Relaxed structures: I4/mcm Hf2Ge(101) on I4/mcm Hf2Si(101)

1 cell of Hf2Ge(101) on 1 of Hf2Si(101), with [11-1] along [1-1-1]; the film is strained by −0.6% and −1.1% in the plane and +0.6% along its normal. The learned potential PET-MAD placed the film on the substrate, for up to three pairs of terminations. DFT then relaxed up to 6 Å on each side of the interface, with the rest of the substrate held and the rest of the film rigid, and the same atoms of each slab alone.

The interface (6 Ge, 24 Hf and 6 Si atoms), relaxed in r2SCAN+rVV10:
36
Lattice="5.2934 0 0 1.2558 5.1422 0 0 0 36" pbc="T T F"
Hf 4.273 4.702 6.535
Si 0.401 0.236 6.683
Hf 1.686 2.634 7.238
Hf 4.276 2.051 8.391
Si 5.666 4.44 8.826
Hf 1.769 0.076 9.17
Hf 1.747 2.679 10.456
Si 4.396 3.45 10.827
Hf 4.52 0.694 11.227
Hf 1.758 0.078 12.485
Si 3.133 2.466 12.857
Hf 5.78 3.243 13.234
Hf 4.527 0.708 14.502
Si 1.883 1.484 14.879
Hf 3.266 3.868 15.258
Hf 5.793 3.247 16.527
Si 0.641 0.509 16.886
Hf 3.264 1.286 17.285
Hf 3.261 3.87 18.562
Ge 5.92 4.661 18.934
Hf 0.754 1.885 19.325
Hf 3.239 1.259 20.628
Ge 4.633 3.64 21.006
Hf 1.98 4.427 21.404
Hf 0.713 1.853 22.687
Ge 3.355 2.646 23.071
Hf 4.739 5.024 23.456
Hf 1.931 4.391 24.755
Ge 2.073 1.629 25.149
Hf 4.718 2.422 25.523
Hf 4.676 4.982 26.839
Ge 0.758 0.624 27.184
Hf 2.18 3.015 27.633
Hf 4.747 2.464 28.784
Ge 6.021 4.836 29.45
Hf 2.154 0.323 29.513

The strained slab of I4/mcm Hf2Ge(101) alone (6 Ge and 12 Hf atoms), relaxed in r2SCAN+rVV10:
18
Lattice="5.2934 0 0 1.2558 5.1422 0 0 0 24" pbc="T T F"
Hf 3.292 3.836 6.608
Ge 5.978 4.677 6.614
Hf 0.731 1.883 7.322
Hf 3.288 1.285 8.463
Ge 4.705 3.68 8.918
Hf 2.042 4.454 9.255
Hf 0.734 1.871 10.582
Ge 3.386 2.662 10.94
Hf 4.753 5.037 11.361
Hf 1.954 4.411 12.637
Ge 2.096 1.649 13.031
Hf 4.74 2.443 13.405
Hf 4.698 5.003 14.721
Ge 0.781 0.645 15.066
Hf 2.203 3.036 15.515
Hf 4.769 2.485 16.666
Ge 6.043 4.856 17.332
Hf 2.177 0.343 17.395
